Relaxed surfaces of Hg2Tl7 (P-3m1)

Miller indices refer to the conventional cell with roughly a = 5.6 Å, c = 10.1 Å. A slab's termination, or an adsorbate's site, needn't be the most stable one. Unless it was free, the lattice is the bulk crystal's, which may come from another functional.

A (01-14) slab (16 Hg and 56 Tl atoms), relaxed in r2SCAN+rVV10:
72
Lattice="5.4447 0 0 0 21.3041 0 0 0 32.3628" pbc="T T F"
Tl 0 0.959 7.835
Tl 2.722 2.859 8.018
Hg 0 18.874 8.202
Tl 2.722 17.002 8.484
Tl 2.722 20.465 8.641
Tl 2.722 13.408 8.878
Tl 0 11.296 9.034
Hg 0 15.001 9.118
Tl 0 7.54 9.159
Tl 2.722 5.733 9.609
Tl 2.722 9.275 9.642
Tl 0 3.623 10.101
Hg 2.722 1.589 10.723
Tl 0 17.528 11.04
Tl 0 21.213 10.967
Hg 2.722 19.028 11.451
Tl 2.722 15.556 11.588
Tl 2.722 11.76 11.727
Tl 0 13.37 11.87
Hg 0 6.2 11.998
Tl 0 9.72 11.966
Tl 2.722 4.093 12.529
Tl 2.722 7.657 12.602
Hg 0 2.23 13.143
Tl 2.722 0.241 13.457
Tl 0 19.485 13.782
Tl 0 15.852 13.919
Tl 2.722 17.539 14.425
Hg 2.722 10.301 14.453
Tl 2.722 13.888 14.491
Tl 0 4.874 14.853
Tl 0 8.324 14.9
Tl 0 11.809 15.001
Hg 2.722 6.337 15.547
Tl 2.722 2.867 15.625
Tl 0 0.742 15.923
Tl 2.722 20.13 16.44
Tl 0 18.006 16.737
Hg 0 14.536 16.816
Tl 2.722 9.064 17.362
Tl 2.722 12.548 17.463
Tl 2.722 15.999 17.51
Tl 0 3.333 17.937
Tl 0 6.984 17.872
Hg 0 10.572 17.91
Tl 2.722 5.02 18.444
Tl 2.722 1.387 18.581
Tl 0 20.632 18.906
Hg 2.722 18.643 19.22
Tl 0 13.216 19.761
Tl 0 16.779 19.834
Tl 2.722 11.153 20.397
Hg 2.722 14.673 20.365
Tl 2.722 7.503 20.493
Tl 0 9.112 20.636
Tl 0 5.316 20.775
Hg 0 1.845 20.912
Tl 2.722 3.344 21.323
Tl 2.722 20.964 21.396
Hg 0 19.283 21.64
Tl 2.722 17.25 22.262
Tl 0 11.598 22.72
Tl 0 15.139 22.754
Hg 2.722 5.871 23.245
Tl 2.722 13.332 23.204
Tl 2.722 9.576 23.329
Tl 0 7.464 23.485
Tl 0 0.407 23.722
Tl 0 3.871 23.879
Hg 2.722 1.999 24.161
Tl 0 18.014 24.345
Tl 2.722 19.914 24.528

A (02-23) slab (12 Hg and 42 Tl atoms), relaxed in r2SCAN+rVV10:
54
Lattice="5.4447 0 0 -2.7224 24.3436 0 0 0 24.8354" pbc="T T F"
Tl -0.014 6.248 7.367
Tl 2.71 8.14 7.622
Tl 2.733 14.194 7.603
Hg 0.009 22.611 7.644
Tl 0.007 0.164 7.719
Tl 0.013 16.184 7.703
Tl 2.735 17.989 7.977
Hg 2.728 1.928 8.099
Tl -0.009 10.034 8.096
Tl 0.007 19.595 8.881
Tl 0.005 3.379 8.975
Hg 2.714 11.42 8.991
Tl 2.726 5.366 9.435
Tl 2.725 21.621 9.403
Tl 0.007 13.479 9.577
Tl 0.008 7.371 10.322
Hg 2.722 15.661 10.264
Tl -0.01 23.74 10.514
Hg -0.009 0.812 10.897
Tl 2.733 8.875 10.935
Tl 0 16.925 11.039
Tl 2.727 18.924 11.185
Tl 2.717 2.727 11.41
Tl 0.006 10.833 11.403
Hg -0.011 4.683 11.897
Tl 2.727 12.958 11.899
Tl 0.001 20.799 11.999
Tl 2.721 22.566 12.837
Tl 2.718 6.064 12.937
Hg 0.011 14.339 12.938
Tl -0.006 8.189 13.432
Tl 2.728 16.295 13.425
Tl 2.718 0.098 13.65
Tl 0 2.097 13.796
Tl 2.712 10.147 13.9
Hg 0.009 18.21 13.938
Tl 2.732 19.625 14.321
Tl -0.008 11.651 14.514
Hg 2.723 3.361 14.572
Tl -0.007 5.543 15.258
Tl 2.718 13.655 15.4
Tl -0.002 21.744 15.432
Hg 2.731 7.602 15.844
Tl -0.005 15.643 15.86
Tl 2.716 23.77 15.955
Tl 0.009 8.988 16.74
Hg 2.716 17.093 16.736
Tl 2.71 1.032 16.858
Tl -0.013 2.838 17.132
Tl -0.007 18.858 17.117
Tl 2.711 4.827 17.233
Tl 2.735 10.882 17.213
Hg 2.713 20.755 17.191
Tl 0.014 12.774 17.468

A (02-23) slab (18 Hg and 63 Tl atoms), relaxed in r2SCAN+rVV10:
81
Lattice="5.4447 0 0 -2.7224 24.3436 0 0 0 30.5916" pbc="T T F"
Tl 0.017 6.102 7.429
Hg 0.001 22.343 7.451
Tl 0.001 0.069 7.594
Tl 2.737 8.13 7.649
Tl 2.758 14.033 7.596
Tl 0.03 16.129 7.644
Tl 2.748 17.974 7.995
Hg 2.726 1.881 8.065
Tl 0.018 10.075 8.087
Tl 0.018 19.478 8.897
Tl 0.004 3.204 9.1
Hg 2.741 11.31 9.129
Tl 2.729 21.552 9.328
Tl 2.729 5.284 9.384
Tl 0.024 13.409 9.518
Hg 2.704 15.706 10.163
Tl 0.001 23.783 10.232
Tl -0.009 7.447 10.263
Hg 0.001 0.644 10.959
Tl 2.714 8.774 10.985
Tl -0.019 16.784 11.039
Tl 2.719 18.957 11.374
Tl 2.729 2.785 11.474
Tl 0.002 10.886 11.512
Hg 0.012 4.811 11.823
Tl 2.735 13.075 11.812
Tl -0.004 20.93 11.798
Tl 2.724 22.343 12.797
Tl 2.736 5.97 12.952
Hg 0.013 14.168 12.975
Tl 2.725 16.321 13.401
Tl 2.719 0.118 13.481
Tl 0.01 8.221 13.5
Tl -0.002 2.241 13.674
Hg 0.012 18.413 13.709
Tl 2.73 10.295 13.765
Hg 2.724 3.345 14.91
Tl 0.005 11.588 14.882
Tl 2.737 19.473 14.894
Tl 0.005 21.635 15.24
Tl 0 5.48 15.296
Tl 2.718 13.668 15.352
Hg 2.721 7.615 15.682
Tl -0.014 15.831 15.697
Tl 2.717 23.715 15.71
Tl 2.715 0.665 16.826
Tl 0.002 8.719 16.918
Hg 2.71 16.89 16.883
Tl -0.01 2.739 17.092
Tl 2.726 10.842 17.111
Tl -0.003 18.982 17.191
Tl 2.709 4.99 17.64
Hg 2.71 21.135 17.617
Tl -0.002 12.961 17.794
Hg -0.012 6.149 18.769
Tl 2.726 14.373 18.793
Tl -0.012 22.229 18.78
Tl -0.002 0.073 19.08
Tl 2.716 8.175 19.117
Tl 0.004 16.346 19.217
Tl 2.731 2.186 19.607
Hg -0.001 10.316 19.633
Tl 2.741 18.52 19.553
Tl 0.009 3.513 20.329
Tl 2.722 11.521 20.359
Hg 0.018 19.597 20.428
Tl 2.698 21.894 21.073
Tl 2.715 5.676 21.208
Tl -0.007 13.752 21.264
Tl -0.004 7.756 21.491
Hg -0.018 23.993 21.463
Tl 2.704 15.825 21.695
Tl -0.018 0.885 22.504
Hg 2.719 9.078 22.527
Tl -0.026 17.329 22.596
Tl 2.708 2.83 22.943
Tl 2.692 19.175 22.947
Tl -0.001 10.89 22.997
Tl -0.035 21.271 22.996
Hg 2.721 12.961 23.14
Tl -0.017 4.858 23.163
